Relaxed point defects in Bi2O3 (P-421c)

Each is one defect in a periodic cell, named by the atoms that it adds and removes. Nearby atoms may have rearranged, and its site needn't be the most stable one. Unless it was free, the lattice is the bulk crystal's, which may come from another functional.

O in place of one Bi atom (Bi23O37, charge +2, atomic moments summing to 0.9 μB), loosely relaxed in r2SCAN:
60
Lattice="0 7.8515 5.636 7.8515 0 5.636 7.8515 7.8515 -5.636" pbc="T T T"
O 9.382 9.802 -3.119
O 6.424 6.178 -2.452
O 11.766 7.784 -2.31
Bi 5.923 4.117 -1.457
Bi 9.935 7.496 -1.283
Bi 5.699 8.004 -1.323
Bi 9.926 11.786 -1.135
O 2.694 2.216 -0.37
O 7.938 11.831 -0.423
O 5.327 10.084 -0.297
O 10.291 5.663 -0.247
O 5.52 5.318 0.283
O 11.662 7.834 0.509
O 3.826 7.855 0.499
O 10.208 10.564 0.634
Bi 4.127 1.939 1.298
Bi 7.53 5.799 1.261
Bi 12.115 9.675 1.428
Bi 3.618 5.999 1.541
Bi 11.493 5.978 1.538
Bi 4.063 9.747 1.456
Bi 8.022 9.868 1.452
Bi 7.668 13.703 1.452
Bi 11.695 13.857 1.546
O 0.543 2.475 1.802
O 7.747 3.921 2.238
O 7.786 11.766 2.362
O 6.113 1.439 2.506
O 9.451 6.44 2.532
O 1.603 6.47 2.543
O 13.923 9.14 2.516
O 6.157 9.235 2.494
O 9.554 14.125 2.657
O 6.327 6.164 3.012
O 9.127 9.502 3.241
O 11.681 7.782 3.332
O 3.899 7.898 3.297
Bi 9.704 3.748 4.027
Bi 6.028 4.118 4.11
Bi 9.695 11.54 4.109
Bi 5.818 0.248 4.227
Bi 5.815 7.989 4.223
Bi 9.8 7.579 4.313
Bi 2.033 7.965 4.326
Bi 13.872 11.983 4.302
O 7.886 3.958 5.093
O 7.841 11.841 5.109
O 5.221 2.177 5.229
O 10.248 5.512 5.47
O 2.467 5.695 5.53
O 5.666 10.087 5.49
O 5.649 5.335 5.865
O 10.07 10.44 5.921
O 13.419 13.163 5.981
O 4.01 7.843 6.138
Bi 7.714 5.661 6.94
Bi 7.971 9.917 6.851
O 7.936 3.663 8.039
O 6.436 6.006 8.626
O 9.24 9.566 8.593
